Relaxed crystal structures

NaLiGeF6 (P312), relaxed in PBE0:
{"group": "P312", "cell": {"a": 5.076, "c": 4.94}, "sites": [["Na", "1a", 0, 0, 0], ["Li", "1d", "1/3", "2/3", 0.5], ["Ge", "1f", "2/3", "1/3", 0.5], ["F", "6l", 0.3817, 0.0332, 0.2938]]}

LiCaAlF6 (P-31c), relaxed in PBE0:
{"group": "P-31c", "cell": {"a": 5.012, "c": 9.698}, "sites": [["Ca", "2b", 0, 0, 0], ["Li", "2c", "1/3", "2/3", 0.25], ["Al", "2d", "2/3", "1/3", 0.25], ["F", "12i", 0.3764, 0.0304, 0.1439]]}

LiYbAlF6 (P-31c), relaxed in PBE0:
{"group": "P-31c", "cell": {"a": 5.054, "c": 9.952}, "sites": [["Yb", "2b", 0, 0, 0], ["Li", "2c", "1/3", "2/3", 0.25], ["Al", "2d", "2/3", "1/3", 0.25], ["F", "12i", 0.3814, 0.031, 0.1463]]}

LiPbLuF6 (P-6), relaxed in PBE0:
{"group": "P-6", "cell": {"a": 6.109, "c": 3.605}, "sites": [["Li", "1a", 0, 0, 0], ["Pb", "1d", "1/3", "2/3", 0.5], ["Lu", "1e", "2/3", "1/3", 0], ["F", "3j", 0.0403, 0.3348, 0], ["F", "3k", 0.419, 0.317, 0.5]]}

NaPbLuF6 (P3), relaxed in PBE0:
{"group": "P3", "cell": {"a": 6.181, "c": 3.63}, "sites": [["Na", "1a", 0, 0, 0.37], ["Pb", "1b", "1/3", "2/3", 0.5764], ["Lu", "1c", "2/3", "1/3", 0.0585], ["F", "3d", 0.0434, 0.3641, 0.0665], ["F", "3d", 0.4108, 0.3025, 0.5598]]}

NaCaLuF6 (P3), relaxed in PBE0:
{"group": "P3", "cell": {"a": 5.964, "c": 3.519}, "sites": [["Na", "1a", 0, 0, 0.29], ["Ca", "1b", "1/3", "2/3", 0.512], ["Lu", "1c", "2/3", "1/3", 0.0003], ["F", "3d", 0.0667, 0.3838, 0.0076], ["F", "3d", 0.4023, 0.3063, 0.5029]]}

NaLuHgF6 (P3), relaxed in PBE0:
{"group": "P3", "cell": {"a": 6.011, "c": 3.532}, "sites": [["Na", "1a", 0, 0, 0.29], ["Hg", "1b", "1/3", "2/3", 0.4704], ["Lu", "1c", "2/3", "1/3", -0.0402], ["F", "3d", 0.0596, 0.3729, -0.0334], ["F", "3d", 0.4073, 0.309, 0.462]]}

NaLuHgF6 (P-3), relaxed in PBE0:
{"group": "P-3", "cell": {"a": 5.985, "c": 7.106}, "sites": [["Na", "1a", 0, 0, 0], ["Na", "1b", 0, 0, 0.5], ["Hg", "2d", "1/3", "2/3", 0.1237], ["Lu", "2d", "1/3", "2/3", 0.6257], ["F", "6g", 0.3889, 0.2976, 0.1427], ["F", "6g", 0.393, 0.3155, 0.6094]]}

NaLuHgF6 (P-3), relaxed in PBE0:
{"group": "P-3", "cell": {"a": 5.986, "c": 7.135}, "sites": [["Na", "2c", 0, 0, 0.2574], ["Hg", "2d", "1/3", "2/3", 0.118], ["Lu", "2d", "1/3", "2/3", 0.6194], ["F", "6g", 0.3931, 0.3029, 0.1465], ["F", "6g", 0.3902, 0.3139, 0.6106]]}

NaLuCdF6 (P3), relaxed in PBE0:
{"group": "P3", "cell": {"a": 5.951, "c": 3.497}, "sites": [["Cd", "1a", 0, 0, 0.24], ["Na", "1b", "1/3", "2/3", 0.4353], ["Lu", "1c", "2/3", "1/3", -0.2494], ["F", "3d", 0.0202, 0.2859, -0.2557], ["F", "3d", 0.4278, 0.3571, 0.2481]]}

NaLuHgF6 (P-1), relaxed in PBE0:
{"group": "P-1", "cell": {"a": 6.923, "b": 6, "c": 7.146, "alpha": 89.88, "beta": 59.66, "gamma": 115.5}, "sites": [["Na", "1a", 0, 0, 0], ["Na", "1b", 0, 0, 0.5], ["Hg", "2i", 0.334, 0.6657, 0.9623], ["Lu", "2i", 0.334, 0.6681, 0.4628], ["F", "2i", 0.3952, 0.3031, 0.9059], ["F", "2i", 0.6846, 0.0806, 0.7579], ["F", "2i", 0.9173, 0.6039, 0.1833], ["F", "2i", 0.3905, 0.3162, 0.442], ["F", "2i", 0.6973, 0.0783, 0.2991], ["F", "2i", 0.9173, 0.6083, 0.6472]]}

NaLuHgF6 (P-62c), relaxed in PBE0:
{"group": "P-62c", "cell": {"a": 5.974, "c": 7.053}, "sites": [["Na", "2c", "1/3", "2/3", 0.25], ["Lu", "2a", 0, 0, 0], ["Hg", "2d", "2/3", "1/3", 0.25], ["F", "6g", 0.3769, 0, 0], ["F", "6h", 0.2484, 0.2454, 0.25]]}

NaPbLuF6 (P-62c), relaxed in PBE0:
{"group": "P-62c", "cell": {"a": 6.195, "c": 7.069}, "sites": [["Na", "2c", "1/3", "2/3", 0.25], ["Pb", "2d", "2/3", "1/3", 0.25], ["Lu", "2a", 0, 0, 0], ["F", "6g", 0.3693, 0, 0], ["F", "6h", 0.0131, 0.7682, 0.25]]}

PbLuAgF6 (P-62c), relaxed in PBE0:
{"group": "P-62c", "cell": {"a": 6.314, "c": 7.045}, "sites": [["Ag", "2c", "1/3", "2/3", 0.25], ["Pb", "2d", "2/3", "1/3", 0.25], ["Lu", "2a", 0, 0, 0], ["F", "6g", 0.3627, 0, 0], ["F", "6h", 0.0022, 0.767, 0.25]]}

PbLuAgF6 (P-6), relaxed in PBE0:
{"group": "P-6", "cell": {"a": 6.301, "c": 3.608}, "sites": [["Ag", "1a", 0, 0, 0], ["Pb", "1c", "1/3", "2/3", 0], ["Lu", "1f", "2/3", "1/3", 0.5], ["F", "3j", 0.4207, 0.1109, 0], ["F", "3k", 0.0423, 0.6695, 0.5]]}

PbLuAgF6 (P-3), relaxed in PBE0:
{"group": "P-3", "cell": {"a": 6.283, "c": 7.353}, "sites": [["Ag", "2c", 0, 0, 0.2911], ["Pb", "2d", "1/3", "2/3", 0.123], ["Lu", "2d", "1/3", "2/3", 0.6158], ["F", "6g", 0.4031, 0.3004, 0.164], ["F", "6g", 0.4039, 0.322, 0.6021]]}

PbLuAgF6 (Imm2), relaxed in PBE0:
{"group": "Imm2", "cell": {"a": 3.947, "b": 5.817, "c": 11.973}, "sites": [["Lu", "2a", 0, 0, 0], ["Pb", "2a", 0, 0, 0.3264], ["Ag", "2a", 0, 0, 0.6616], ["F", "4d", 0, 0.225, 0.1481], ["F", "4d", 0, 0.2903, 0.4955], ["F", "4d", 0, 0.234, 0.8503]]}
